Relaxed structures from a DFT study of an O vacancy near the interface of amorphous ZrO2 on amorphous Al2O3

They can include metastable forms and reference structures, such as a clean host or a free molecule. Learned potentials proposed many of the starting structures, and made any amorphous part.

A periodic cell (Al104O315Zr80, charge +2), relaxed in HSE06:
499
Lattice="11 11 0 -11 11 0 0 0 23.5601" pbc="T T T"
Al 3.269 18.048 0.039
Al 3.283 7.126 0.105
O 0.718 4.491 0.174
Zr 0.034 6.542 0.171
O 0.698 15.489 0.171
Zr 0.027 17.545 0.18
Zr 1.123 20.438 0.327
Zr 1.121 9.451 0.396
Zr 4.616 13.211 0.412
O -1.385 3.066 0.528
O -3.82 7.274 0.461
O 7.078 7.264 0.532
O -8.71 11.144 0.527
O -1.417 14.083 0.517
O 3.72 16.335 0.528
O 3.739 5.409 0.589
O 2.297 11.138 0.599
Zr -6.441 13.272 0.66
Zr -2.896 12.782 0.757
Zr 8.128 12.771 0.809
Zr -6.429 9.743 0.891
O -0.873 8.263 1.071
Zr -2.902 8.899 1.056
Zr 8.054 8.921 1.079
Zr 4.504 9.973 1.071
O -0.865 19.29 1.075
O 1.7 18.541 1.24
O 1.666 7.548 1.283
O -6.579 7.65 1.334
O 8.604 10.926 1.427
O -2.41 10.958 1.449
O 4.385 7.759 1.454
O -3.575 4.993 1.579
O -3.51 16.03 1.585
O 0.83 1.891 1.687
O -4.66 9.757 1.71
O 0.861 12.938 1.684
O 6.334 9.807 1.776
Zr -5.667 5.694 1.878
Zr 5.402 5.848 1.888
O 4.362 12.042 1.994
O 5.001 14.62 2.006
O -5.85 14.764 2.046
O -0.751 5.829 2.117
O -0.767 16.871 2.131
Zr 0.004 3.797 2.173
Zr 0.048 14.794 2.165
O 0.762 9.806 2.396
O 0.824 20.804 2.392
O -7.564 9.842 2.515
O -7.042 12.489 2.501
O -4.144 12.55 2.471
O 6.994 12.597 2.593
O 3.327 9.843 2.707
Zr -8.973 11.502 2.704
Zr 2.098 11.568 2.769
Zr -0.306 8.042 3.066
O 8.529 8.927 3.122
O -2.468 8.955 3.115
O 1.603 15.32 3.141
Zr -0.342 19.056 3.086
O 1.579 4.221 3.215
Zr 2.996 18.91 3.173
Zr 3.016 7.902 3.277
O 3.931 17.121 3.348
Zr -2.713 5.344 3.379
O 3.964 6.1 3.42
O -4.332 6.699 3.354
O 6.695 6.694 3.41
Zr -3.499 10.799 3.394
Zr -2.656 16.37 3.355
Zr 7.494 10.787 3.475
O -1.512 3.595 3.551
Zr 5.212 13.346 3.593
O -1.473 14.626 3.577
Zr -5.566 13.538 3.652
O 1.292 7.06 3.91
O 1.286 18.111 3.882
O 3.326 12.562 4.122
O 9.186 11.727 4.183
O -1.897 11.759 4.22
O -3.996 14.942 4.225
O 6.97 14.929 4.205
O -1.592 6.961 4.378
O -4.866 9.628 4.413
O -1.573 17.964 4.421
O 6.117 9.574 4.475
O 1.012 11.729 4.478
O -9.609 11.796 4.561
Zr 2.713 15.983 4.646
Zr 2.684 4.962 4.653
O -6.599 14.824 4.741
O 4.45 14.894 4.69
Zr -3.514 7.962 4.842
Zr 7.505 7.975 4.902
O -7.49 8.477 5.016
O -0.062 8.953 4.968
Zr 8.385 13.499 5.011
O -0.056 19.994 4.979
O 3.513 8.413 5.143
O 6.564 12.41 5.108
O -4.352 12.504 5.127
Zr -2.485 13.55 5.074
Zr -0.551 10.813 5.536
Zr 10.539 10.886 5.519
O 8.524 9.697 5.644
O -3.482 6.022 5.705
O -2.47 9.642 5.665
O 1.887 14.398 5.701
O 2.003 3.345 5.846
O -3.468 17.004 5.769
O -6.732 11.592 5.901
Zr -6.185 9.528 6.031
Zr 2.368 12.396 5.974
Zr 5.869 15.747 5.975
Zr -5.178 15.838 6.027
Zr -0.098 7.158 6.079
Zr -0.085 18.15 6.1
O 1.6 5.922 6.163
Zr 4.825 9.471 6.162
O 1.613 16.937 6.157
O -0.939 1.962 6.257
O -0.799 5.18 6.264
O 4.184 11.435 6.323
O -0.891 12.975 6.299
O -0.78 16.154 6.31
O 4.158 16.908 6.416
O 4.155 5.918 6.459
Zr -8.52 12.415 6.482
O -4.506 8.397 6.609
O -3.267 3.505 6.657
O 6.56 8.362 6.675
O -3.268 14.442 6.741
O 1.307 10.866 6.782
O -9.658 10.867 6.869
Zr 0.71 4.172 7.207
O -6.109 14.28 7.163
O 4.928 14.268 7.199
Zr 0.776 15.128 7.238
Zr -5.106 12.508 7.27
O 1.13 8.103 7.448
Zr -2.495 5.267 7.535
Zr -3.192 9.756 7.55
O 9.982 10.488 7.543
Zr 5.793 12.436 7.5
Zr -2.483 16.245 7.543
O 1.142 19.097 7.456
Zr 7.864 9.775 7.57
O -1.052 10.467 7.584
O -3.152 11.84 7.636
Zr 2.868 6.928 7.71
O -1.562 7.289 7.651
O 7.846 11.865 7.687
Zr 2.915 17.908 7.669
O -1.549 18.289 7.661
O -5.228 10.503 7.794
O -7.2 8.78 7.884
O 5.868 10.388 7.94
O 1.57 13.313 7.947
O 1.269 2.334 8.04
O -4.552 5.311 7.958
O 3.808 8.739 7.968
O -4.58 16.258 7.988
Zr -1.335 1.641 8.267
Zr -1.374 12.629 8.286
O -1.026 3.791 8.414
O -7.409 11.998 8.449
O -0.949 14.743 8.449
O 1.528 5.466 8.544
Zr 0.76 9.884 8.466
O 1.586 16.466 8.536
Zr 0.714 20.822 8.524
O 4.046 12.031 8.935
Zr -5.926 15.178 9.036
Zr 5.142 15.242 9.034
O -4.96 13.321 9.187
O 6.21 13.445 9.25
O 4.096 6.028 9.441
O -2.65 9.261 9.444
O 4.12 17.077 9.413
O 8.401 9.272 9.472
Zr -6.724 10.066 9.454
Zr 4.338 10.059 9.55
O -0.009 0.658 9.583
O -2.4 5.615 9.569
O 0.004 11.72 9.551
O -2.402 16.582 9.556
O 3.186 3.62 9.726
O 3.26 14.652 9.75
O -8.809 10.392 9.836
O 2.221 10.451 9.793
Zr -8.833 12.796 9.811
Zr 2.281 12.791 9.804
Zr -1.526 7.457 9.907
Zr -1.541 18.431 9.932
O 0.07 8.721 10.041
O -1.981 2.188 10.12
O -5.262 8.541 10.089
O -2.058 13.184 10.111
O 0.07 19.669 10.086
O 2.307 7.411 10.249
O 5.785 8.522 10.178
O 2.336 18.419 10.299
Zr 2.137 5.347 10.479
O -5.176 10.974 10.523
Zr 2.193 16.331 10.474
Zr -1.392 4.083 10.629
Zr -1.377 15.073 10.633
O 0.84 3.728 10.653
O 5.835 10.97 10.715
O 0.875 14.745 10.657
O -0.35 6.075 11.092
Zr -6.525 7.317 11.076
Zr 4.484 7.284 11.075
Zr -3.749 9.62 11.146
Zr -5.308 12.864 11.138
Zr 5.603 12.912 11.125
O -5.374 14.996 11.051
O 5.605 15.065 11.072
O -0.388 17.059 11.109
Zr 7.295 9.627 11.185
O -7.253 12.52 11.332
O 3.662 9.118 11.437
O -7.306 9.157 11.432
Zr -0.822 0.87 11.509
Zr -0.818 11.859 11.485
O 3.695 12.636 11.481
O -2.544 7.895 11.575
Zr 1.562 8.952 11.575
O -2.561 18.855 11.589
Zr 1.585 19.957 11.604
O 1.313 1.455 11.755
O 1.289 12.447 11.753
O 8.225 11.349 11.93
O -2.826 11.358 11.902
O -2.75 4.472 12.126
O -2.755 15.458 12.125
O 3.256 5.929 12.184
O -4.813 6.599 12.174
O 6.168 6.553 12.184
O -0.813 13.747 12.238
O 3.273 16.924 12.19
O -0.803 2.759 12.277
Al -4.466 4.866 12.271
O -0.044 10.117 12.289
Al -4.472 15.823 12.273
O -0.023 21.125 12.305
Al 0.9 3.192 12.382
Al 0.893 14.187 12.376
Al -0.209 6.285 12.868
Al -8.222 12.219 12.87
Al 2.726 12.225 12.934
O 6.455 13.104 12.941
Al -0.218 17.277 12.879
O 1.148 7.468 12.995
O -4.523 13.123 12.968
O 1.148 18.452 13.011
Al -3.434 7.375 13.103
O -4.047 9.125 13.125
Al -3.453 18.346 13.115
O 0.717 4.8 13.218
O 6.97 9.103 13.15
O 0.681 15.784 13.233
O -8.869 10.486 13.398
O 2.107 10.469 13.402
O 2.252 2.893 13.531
Al -2.894 12.338 13.524
Al 8.096 12.347 13.524
O 2.201 13.889 13.567
O -1.881 6.327 13.668
O -1.895 17.314 13.68
Al 2.772 6.582 13.809
O 4.229 11.649 13.844
O -6.727 11.65 13.782
O -1.179 11.757 13.821
O 9.822 11.765 13.839
Al 2.773 17.579 13.81
O -4.368 4.665 14.031
O -4.377 15.636 14.037
Al -2.587 4.573 14.137
O -7.442 8.197 14.125
O 3.556 8.187 14.138
Al -10.671 10.692 14.071
Al 0.316 10.673 14.067
Al -2.592 15.563 14.139
O -2.363 2.837 14.447
Al -7.405 10.027 14.425
Al 3.572 10.013 14.438
Al -5.371 12.529 14.431
Al 5.611 12.527 14.421
O -2.348 13.828 14.441
O 4.394 5.875 14.66
O -3.969 11.453 14.715
O 7.023 11.458 14.709
O 4.4 16.888 14.653
Al -4.145 9.674 14.82
Al 6.853 9.684 14.83
Al 1.53 4.08 14.85
O 6.78 7.334 14.899
O -4.209 7.364 14.889
Al 1.511 15.068 14.861
O 0.839 1.205 15.094
Al -0.793 2.131 15.091
O 0.829 12.181 15.101
Al -0.792 13.116 15.101
Al 4.91 7.546 15.192
Al -6.088 7.556 15.185
O 1.961 5.824 15.254
Al -5.588 15.628 15.309
Al 5.418 15.639 15.298
O 1.965 16.809 15.253
O -5.819 9.505 15.421
O 5.18 9.494 15.427
O -0.201 9.633 15.394
O -0.189 20.645 15.395
O -0.177 3.84 15.483
O 5.227 13.85 15.541
O -0.185 14.821 15.505
O -5.783 13.829 15.563
O -2.783 9.184 15.835
O 8.22 9.178 15.832
O -7.926 10.814 15.942
O -2.579 5.22 15.974
O 3.032 10.764 15.962
O -2.584 16.206 15.971
Al -2.801 7.319 16.099
Al -2.804 18.31 16.09
O 2.381 3.184 16.177
Al -8.823 12.337 16.231
Al 2.17 12.311 16.24
O 2.369 14.165 16.186
O -1.026 7.083 16.39
O -1.03 18.078 16.382
Al 9.31 10.418 16.546
O -1.422 12.208 16.492
O 9.595 12.219 16.487
Al -0.77 5.19 16.618
Al -1.704 10.412 16.564
Al -0.784 16.178 16.618
Al 0.052 8.458 16.686
Al 0.044 19.454 16.679
O -6.66 7.368 16.848
O 4.333 7.366 16.858
Al 2.243 6.239 16.998
Al 2.222 17.224 16.997
O -5.163 15.883 17.07
O 5.843 15.89 17.062
Al -6.663 10.32 17.179
Al 4.341 10.306 17.17
O 1.617 7.909 17.347
Al -5.518 13.431 17.336
Al 5.484 13.434 17.31
O 1.613 18.905 17.334
O -5.72 11.755 17.447
O 5.258 11.764 17.367
Al -3.37 4.665 17.517
O 0.704 5.489 17.549
O -3.775 13.852 17.533
O 7.23 13.856 17.537
Al -3.373 15.66 17.517
O 0.685 16.483 17.547
O -3.648 7.169 17.687
O -3.646 18.142 17.681
O -0.655 9.699 17.816
O 8.015 10.964 17.828
Al -2.534 12.645 17.758
Al 8.477 12.649 17.75
O -0.653 20.698 17.812
O -2.999 10.961 17.859
O -8.539 12.535 17.942
O 2.444 12.52 17.949
Al 2.525 3.378 17.971
Al -5.389 7.634 18.007
Al 5.617 7.631 18.008
Al 2.501 14.363 17.976
O -1.433 4.375 18.122
O 3.176 5.176 18.081
O -1.458 15.374 18.125
O 3.163 16.168 18.077
O -5.483 9.359 18.199
O 5.552 9.361 18.189
O -8.039 10.064 18.398
O 2.982 10.052 18.405
Al 4.883 4.984 18.647
O -6.62 14.167 18.6
O 4.379 14.16 18.584
Al 4.876 15.979 18.624
Al 2.128 8.641 18.886
Al -4.152 10.236 18.939
Al 6.908 10.202 18.921
Al 2.118 19.643 18.869
O 1.159 3.527 19.15
Al 0.138 5.017 19.226
O 1.126 14.527 19.151
Al 0.101 16.027 19.227
O -1.909 2.049 19.323
O -3.405 5.114 19.262
O -1.945 13.056 19.336
O -3.431 16.097 19.267
O -5.698 6.575 19.361
O 5.311 6.587 19.373
Al -0.323 10.365 19.422
Al -0.325 21.366 19.422
Al -3.035 6.957 19.489
Al -8.339 11.493 19.45
Al 2.656 11.48 19.454
Al -3.017 17.925 19.475
O -1.312 6.883 19.706
O 7.64 8.8 19.723
O -1.288 17.826 19.692
Al -2.214 3.827 19.782
O -3.456 8.827 19.765
O 0.666 8.972 19.842
O -10.165 11.619 19.757
O 0.833 11.617 19.765
Al -2.245 14.822 19.803
O 0.661 19.966 19.838
O 1.091 6.216 20.191
O 3.021 7.896 20.187
O 1.099 17.217 20.162
O 3.03 18.898 20.156
O 6.672 11.398 20.282
Al 0.976 2.293 20.402
O -4.363 11.38 20.353
Al 0.981 13.291 20.404
O -8.275 12.97 20.489
O 2.731 12.977 20.469
O -5.707 15.43 20.478
O 5.323 15.412 20.451
Al -0.011 7.544 20.616
O -1.582 10.779 20.557
O 9.422 10.77 20.569
Al -7.059 14.199 20.598
Al 3.961 14.19 20.567
Al -0.004 18.532 20.608
O -0.761 4.2 20.745
Al -2.8 12.262 20.72
Al 8.229 12.266 20.715
O -7.248 10.602 20.782
O 3.717 10.606 20.775
O -0.795 15.216 20.757
Al 2.663 6.29 21.026
Al 2.668 17.274 20.984
O -3.226 14.024 21.095
O 7.808 14.027 21.065
Al -5.309 6.046 21.175
Al 5.688 6.065 21.195
O -3.776 6.94 21.22
O -3.748 17.924 21.221
O 2.954 15.493 21.328
O 2.941 4.504 21.375
Al 7.221 8.664 21.43
Al -7.063 8.851 21.376
Al 3.937 8.855 21.404
Al 5.244 11.254 21.448
Al -3.818 8.678 21.487
Al -5.798 11.332 21.551
O -5.978 13.201 21.605
O 5.036 13.205 21.609
O 5.639 9.342 21.709
O -6.712 6.914 21.921
O -5.4 9.361 21.939
Al -4.69 14.438 21.895
Al 6.35 14.441 21.857
O 4.296 6.938 21.957
O 0.444 2.4 22.118
O 0.425 13.403 22.112
O 0.066 8.049 22.325
Al -1.475 10.618 22.297
Al 9.492 10.609 22.317
O 0.079 19.051 22.32
O -2.562 11.987 22.488
O 8.433 11.991 22.491
Al -0.67 3.837 22.564
O -4.653 5.048 22.612
O -2.601 9.3 22.604
O 8.383 9.268 22.612
Al -0.689 14.84 22.562
O -4.652 16.058 22.626
O 1.913 17.291 22.644
O 1.936 6.335 22.688
O -1.586 5.477 22.954
O -7.937 8.861 23.009
O -1.591 16.517 22.959
Al 2.487 4.549 23.145
O 3.109 8.915 23.079
O 0.045 10.936 23.082
Al 2.456 15.494 23.091
O 0.025 21.92 23.078
O 5.069 11.325 23.23
O -6.012 11.417 23.392
O 2.738 13.736 23.436
Al 1.235 1.517 23.501
O 2.771 2.785 23.515
Al -3.265 5.704 23.493
Al 1.242 12.513 23.504
O -4.52 13.667 23.549
O 6.557 13.67 23.517
Al -3.272 16.739 23.487

A periodic cell (Al104O315Zr80, charge +1, net moment 1 μB), relaxed in HSE06:
499
Lattice="11 11 0 -11 11 0 0 0 23.5601" pbc="T T T"
O 0.678 4.514 0.143
Al 3.275 7.117 0.074
Al 3.268 18.147 0.082
Zr 0.008 6.56 0.167
O 0.703 15.511 0.153
Zr 0.017 17.549 0.177
Zr 1.101 9.46 0.388
Zr 4.615 13.25 0.433
Zr 1.076 20.46 0.367
O -1.415 3.088 0.517
O 3.73 5.381 0.536
O -3.901 7.244 0.535
O 7.079 7.232 0.527
Zr -6.409 13.434 0.498
O -1.401 14.08 0.521
O 3.734 16.427 0.537
O 2.294 11.148 0.58
O -8.721 11.159 0.55
Zr -2.861 12.769 0.824
Zr 8.099 12.798 0.803
Zr -2.964 8.897 1.036
Zr -6.551 10.015 0.983
Zr 4.459 9.986 1.027
O -0.92 8.275 1.061
Zr 8.034 8.891 1.069
O -0.913 19.271 1.073
O 1.661 18.564 1.242
O 1.654 7.546 1.253
O 4.367 7.747 1.417
O -6.632 7.79 1.403
O -2.394 10.942 1.445
O 8.537 10.936 1.411
O -3.59 4.979 1.613
O -4.701 9.895 1.602
O -3.584 15.98 1.621
O 0.824 1.942 1.669
O 6.285 9.78 1.734
O 0.857 12.948 1.68
O -6.528 12.053 1.837
Zr -5.67 5.781 1.895
Zr 5.359 5.846 1.905
O 4.331 12.069 1.994
O 4.979 14.671 2.005
O -0.776 5.853 2.108
O -6.009 14.687 2.05
O -0.766 16.854 2.116
Zr -0.024 3.823 2.169
Zr -0.001 14.814 2.178
O 0.754 9.794 2.385
O 0.756 20.801 2.377
O -7.67 9.893 2.619
O -3.996 12.648 2.621
O 6.942 12.634 2.579
O 3.315 9.854 2.68
Zr -9.002 11.561 2.747
Zr 2.076 11.585 2.767
O 1.584 4.313 3.094
Zr -0.356 8.039 3.067
O -2.548 8.932 3.091
O 8.475 8.946 3.118
O 1.585 15.321 3.113
Zr -0.347 19.021 3.081
Zr 2.968 7.919 3.241
Zr 2.988 18.943 3.203
Zr -2.745 5.334 3.423
O 3.928 6.128 3.374
O -4.368 6.691 3.385
O 6.642 6.705 3.379
Zr -3.562 10.782 3.386
Zr 7.386 10.788 3.374
Zr -2.733 16.334 3.432
O 3.919 17.147 3.357
O -1.538 3.587 3.567
Zr -5.8 13.364 3.632
Zr 5.16 13.403 3.607
O -1.525 14.598 3.578
O 1.257 7.066 3.891
O 1.29 18.065 3.864
O -7.694 12.527 4.026
O 3.285 12.593 4.118
O -4.062 14.93 4.236
O 6.934 14.931 4.234
O -1.97 11.688 4.251
O 8.994 11.665 4.259
O -1.616 6.955 4.381
O -4.903 9.617 4.435
O -1.604 17.95 4.391
O 6.107 9.617 4.489
O -10.047 11.718 4.455
O 0.977 11.721 4.467
Zr 2.666 4.973 4.606
Zr 2.652 16.022 4.618
O -6.597 14.876 4.714
O 4.398 14.941 4.696
Zr -3.538 7.962 4.867
Zr 7.472 7.967 4.89
O -0.085 8.946 4.956
Zr -2.65 13.49 5.029
Zr 8.33 13.484 5.03
O -0.063 19.944 4.956
O 3.479 8.411 5.11
O -7.519 8.464 5.065
O -4.551 12.493 5.175
O 6.434 12.499 5.159
Zr -0.589 10.808 5.543
O 1.823 3.381 5.639
Zr 10.387 10.802 5.55
O -3.476 5.99 5.706
O 8.563 9.533 5.737
O -2.474 9.587 5.689
O 1.832 14.418 5.669
O -3.472 16.988 5.7
Zr -8.678 12.391 5.937
Zr 2.318 12.411 5.966
Zr -5.166 15.76 5.998
Zr 5.82 15.777 5.994
Zr -0.094 7.145 6.081
Zr -6.22 9.476 6.131
Zr -0.115 18.166 6.115
O 1.616 5.92 6.151
Zr 4.776 9.462 6.155
O 1.598 16.958 6.171
O -0.977 1.923 6.268
O -0.773 5.169 6.292
O -6.868 11.444 6.294
O 4.126 11.424 6.309
O -0.971 12.934 6.275
O -0.783 16.18 6.305
O 4.169 5.911 6.445
O 4.155 16.938 6.453
O -4.512 8.346 6.629
O -3.235 3.474 6.701
O 6.494 8.335 6.657
O -3.244 14.478 6.698
O -9.727 10.873 6.768
O 1.278 10.87 6.781
Zr 0.768 4.123 7.217
O -6.094 14.282 7.208
O 4.896 14.282 7.193
Zr 0.757 15.138 7.228
O 1.124 8.093 7.44
Zr 5.738 12.425 7.438
Zr -2.478 5.245 7.521
Zr -5.248 12.432 7.456
Zr -2.481 16.239 7.539
O 1.113 19.113 7.464
Zr -3.189 9.72 7.575
Zr 7.804 9.714 7.6
O -1.073 10.464 7.596
O 9.922 10.479 7.611
O -3.211 11.82 7.641
O 7.775 11.815 7.62
Zr 2.891 6.902 7.671
O -1.568 7.281 7.655
Zr 2.879 17.916 7.697
O -1.572 18.28 7.684
O 1.619 2.318 7.897
O -7.223 8.754 7.936
O -5.177 10.376 7.912
O 5.816 10.372 7.927
O 1.587 13.327 7.918
O -4.553 5.296 7.964
O 3.779 8.739 7.955
O -4.549 16.303 7.964
Zr -1.445 1.623 8.247
Zr -1.425 12.615 8.254
O -0.947 3.727 8.419
O -0.967 14.733 8.426
O 1.581 5.449 8.532
Zr 0.754 9.873 8.461
O 1.57 16.454 8.545
Zr 0.749 20.896 8.468
O -6.965 12.018 8.917
O 4.009 12.01 8.91
Zr -5.862 15.241 9.04
Zr 5.133 15.231 9.033
O -4.801 13.434 9.226
O 6.177 13.421 9.217
O 4.122 6.067 9.44
O 4.119 17.062 9.44
O 0.02 0.761 9.517
O -2.377 5.574 9.549
O -2.628 9.241 9.466
O 8.375 9.251 9.486
Zr 4.329 10.047 9.542
Zr -6.668 10.05 9.53
O 0.02 11.735 9.521
O -2.384 16.575 9.567
O 3.254 3.648 9.754
O -8.784 10.443 9.792
O 2.211 10.421 9.803
Zr -8.718 12.791 9.776
Zr 2.28 12.783 9.781
O 3.248 14.643 9.767
Zr -1.518 7.435 9.909
Zr -1.519 18.436 9.926
O 0.072 8.707 10.038
O 0.07 19.722 10.045
O -2.043 2.185 10.114
O -2.025 13.178 10.122
O -5.223 8.518 10.165
O 5.784 8.512 10.179
O 2.312 7.4 10.297
O 2.311 18.405 10.276
Zr 2.18 5.332 10.473
Zr 2.174 16.329 10.481
O 0.863 3.744 10.65
Zr -1.374 4.063 10.617
Zr -1.379 15.059 10.628
O -5.15 10.959 10.688
O 5.85 10.96 10.69
O 0.852 14.744 10.651
O -0.361 6.07 11.099
Zr -6.512 7.29 11.088
Zr 4.491 7.286 11.098
Zr -5.381 12.895 11.095
Zr 5.623 12.897 11.103
O -5.385 15.049 11.073
O 5.625 15.048 11.065
O -0.362 17.074 11.103
Zr -3.698 9.616 11.182
Zr 7.297 9.618 11.2
O -7.333 9.128 11.443
Zr -0.788 0.865 11.459
O 3.677 9.122 11.452
Zr -0.782 11.86 11.463
O -7.291 12.631 11.455
O 3.718 12.611 11.464
O -2.532 7.855 11.587
Zr 1.575 8.945 11.567
O -2.536 18.857 11.601
Zr 1.567 19.943 11.567
O 1.307 1.451 11.741
O 1.311 12.449 11.745
O -2.742 11.32 11.918
O 8.251 11.33 11.923
O -2.731 4.475 12.133
O -2.741 15.463 12.146
O -0.803 2.742 12.243
O 3.27 5.912 12.202
O -4.814 6.572 12.194
O 6.185 6.563 12.215
O 3.263 16.928 12.194
Al -4.45 4.841 12.274
O -0.019 10.116 12.287
O -0.8 13.738 12.258
Al -4.462 15.831 12.289
O -0.021 21.125 12.291
Al 0.901 3.185 12.368
Al 0.904 14.186 12.37
Al -0.21 6.282 12.867
Al -8.256 12.225 12.91
Al 2.748 12.223 12.923
O -4.51 13.092 12.912
O 6.48 13.099 12.925
Al -0.214 17.279 12.873
O 1.153 7.458 13.009
O 1.146 18.463 13.006
Al -3.428 7.351 13.11
O -4.019 9.1 13.148
Al -3.429 18.347 13.124
O 0.692 4.787 13.228
O 6.981 9.099 13.168
O 0.701 15.792 13.221
O -8.882 10.49 13.427
O 2.129 10.468 13.408
Al -2.87 12.325 13.502
Al 8.122 12.338 13.505
O 2.209 2.886 13.565
O 2.224 13.897 13.553
O -1.877 6.323 13.692
O -1.882 17.312 13.692
Al 2.764 6.582 13.806
O -6.734 11.641 13.796
O 4.253 11.646 13.838
O -1.161 11.747 13.842
O 9.836 11.764 13.842
Al 2.762 17.588 13.803
O -4.358 4.643 14.038
Al -2.575 4.567 14.137
O -7.443 8.196 14.132
O 3.575 8.175 14.144
Al -10.677 10.684 14.066
Al 0.336 10.672 14.06
Al -2.585 15.548 14.138
O -4.378 15.597 14.051
O -2.346 2.832 14.439
Al -7.4 10.028 14.426
Al 3.591 10.011 14.44
Al -5.356 12.521 14.378
Al 5.636 12.533 14.404
O -2.345 13.813 14.444
O 4.402 16.873 14.641
O 4.399 5.845 14.682
O -3.962 11.448 14.701
O 7.039 11.459 14.706
Al 1.512 4.088 14.85
Al -4.138 9.67 14.825
Al 6.855 9.687 14.84
Al 1.527 15.078 14.849
O -4.217 7.344 14.904
O 6.785 7.32 14.911
O 0.835 1.192 15.117
Al -0.788 2.125 15.099
O 0.861 12.189 15.08
Al -0.77 13.116 15.081
Al -6.093 7.541 15.174
Al 4.918 7.519 15.197
O 1.966 16.822 15.249
O 1.961 5.828 15.253
Al -5.59 15.584 15.319
Al 5.421 15.63 15.297
O -5.814 9.496 15.426
O 5.187 9.486 15.445
O -0.183 9.636 15.396
O -0.199 20.641 15.396
O -0.181 3.836 15.506
O -0.173 14.828 15.489
O -5.763 13.761 15.593
O 5.242 13.833 15.553
O -2.769 9.179 15.831
O 8.213 9.177 15.851
O -7.891 10.848 15.95
O -2.575 5.219 15.987
O 3.062 10.783 15.961
O -2.575 16.195 15.973
Al -2.8 7.318 16.096
Al -2.811 18.308 16.102
O 2.385 3.195 16.174
Al 2.186 12.324 16.23
Al -8.817 12.355 16.22
O 2.384 14.177 16.176
O -1.025 7.085 16.405
O -1.039 18.078 16.395
Al -1.676 10.419 16.54
O -1.357 12.218 16.494
O 9.591 12.223 16.496
Al -0.763 5.2 16.625
Al 9.304 10.423 16.55
Al -0.768 16.181 16.61
Al 0.057 8.459 16.691
Al 0.036 19.455 16.684
O -6.718 7.331 16.828
O 4.315 7.341 16.864
Al 2.276 6.247 16.992
Al 2.259 17.248 16.988
O -5.152 15.856 17.069
O 5.835 15.9 17.063
Al -6.69 10.314 17.195
Al 4.348 10.311 17.18
O 1.624 7.912 17.347
Al 5.495 13.426 17.326
O 1.603 18.913 17.345
O 5.288 11.751 17.427
Al -5.482 13.372 17.368
Al -3.383 4.697 17.525
O 0.729 5.489 17.541
O -3.749 13.834 17.55
Al -3.362 15.647 17.512
O 0.703 16.497 17.537
O -5.652 11.684 17.625
O 7.236 13.877 17.553
O -3.676 7.17 17.674
Al -2.471 12.656 17.749
O -3.663 18.134 17.688
O -0.645 9.706 17.814
O -2.98 10.985 17.798
O 8.015 10.975 17.839
Al 8.479 12.661 17.76
O -0.662 20.7 17.815
O -8.512 12.545 17.93
O 2.454 12.535 17.941
Al 2.529 3.385 17.962
Al -5.429 7.601 17.979
Al 5.597 7.611 18.021
Al 2.506 14.376 17.968
O -1.413 4.414 18.147
O 3.189 5.157 18.081
O -1.439 15.369 18.117
O 3.163 16.163 18.078
O -5.54 9.314 18.164
O 5.537 9.341 18.202
O -8.082 10.07 18.385
O 2.978 10.069 18.401
Al 4.897 4.95 18.637
O -6.599 14.143 18.608
O 4.387 14.161 18.588
Al 4.869 15.972 18.633
Al -4.242 10.328 18.799
Al 2.126 8.658 18.879
Al 6.888 10.216 18.917
Al 2.091 19.648 18.886
O 1.163 3.519 19.145
O 1.135 14.541 19.146
Al 0.159 5.007 19.21
Al 0.123 16.045 19.218
O -1.901 2.075 19.328
O -3.406 5.154 19.269
O -1.879 13.045 19.332
O -3.419 16.086 19.261
O 5.296 6.542 19.375
O -5.738 6.578 19.352
Al -0.322 10.374 19.422
Al -8.371 11.504 19.425
Al -0.349 21.372 19.424
Al -3.066 7.031 19.473
Al 2.655 11.502 19.451
Al -3.021 17.925 19.473
O -1.357 6.997 19.723
O 7.638 8.813 19.718
O -3.52 8.928 19.691
O -10.184 11.633 19.729
O -1.292 17.824 19.684
Al -2.215 3.864 19.785
O 0.831 11.634 19.756
Al -2.21 14.819 19.784
O 0.683 8.996 19.85
O 0.637 19.979 19.851
O 1.073 6.243 20.166
O 3.033 7.907 20.167
O 1.105 17.241 20.164
O 3.016 18.941 20.184
O 6.666 11.414 20.281
O -4.355 11.452 20.263
Al 0.955 2.294 20.401
Al 0.969 13.306 20.4
O -8.289 12.969 20.487
O 2.723 13.001 20.473
O -5.685 15.377 20.502
O 5.315 15.437 20.455
Al -0.022 7.576 20.616
O -1.575 10.768 20.572
O 9.412 10.792 20.576
Al -7.077 14.194 20.606
Al 3.949 14.215 20.583
Al -0.022 18.538 20.615
O -0.761 4.244 20.742
O -7.27 10.623 20.735
Al -2.757 12.253 20.71
Al 8.223 12.288 20.713
O 3.717 10.628 20.768
O -0.774 15.224 20.753
Al 2.654 6.306 20.997
Al 2.668 17.319 21.004
O -3.202 14.008 21.051
O 7.808 14.052 21.061
Al 5.685 6.045 21.202
Al -5.315 6.091 21.174
O -3.832 7.05 21.181
O -3.773 17.928 21.196
O 2.933 4.518 21.336
O 2.968 15.541 21.348
Al 7.207 8.668 21.422
Al -3.838 8.788 21.41
Al -7.077 8.889 21.416
Al 3.934 8.874 21.389
Al -5.778 11.326 21.377
Al 5.24 11.284 21.448
O 5.037 13.229 21.602
O 5.629 9.355 21.708
O -6.005 13.163 21.674
Al 6.345 14.473 21.842
O 4.292 6.93 21.942
O -6.688 7.007 21.94
O -5.4 9.53 21.927
Al -4.646 14.423 21.856
O 0.399 2.402 22.101
O 0.427 13.408 22.112
O 0.06 8.077 22.328
Al -1.488 10.619 22.32
Al 9.465 10.626 22.326
O 0.035 19.05 22.32
O -2.566 11.992 22.492
O 8.406 12.01 22.489
Al -0.699 3.857 22.556
O -4.628 5.088 22.58
O -2.632 9.299 22.592
O 8.361 9.277 22.608
Al -0.676 14.847 22.564
O -4.637 16.022 22.625
O 1.919 6.342 22.655
O 1.931 17.352 22.658
O -1.621 5.504 22.954
O -7.939 8.95 23.041
O -1.61 16.493 22.968
Al 2.435 4.56 23.109
O 3.098 8.919 23.054
O 0.033 10.947 23.09
Al 2.472 15.555 23.116
O -0.001 21.941 23.086
O 5.069 11.359 23.228
O 2.704 2.791 23.443
O 2.747 13.785 23.445
Al 1.224 1.545 23.497
Al -3.282 5.694 23.546
Al 1.25 12.539 23.507
O -4.462 13.604 23.502
O 6.548 13.717 23.508
Al -3.276 16.684 23.546
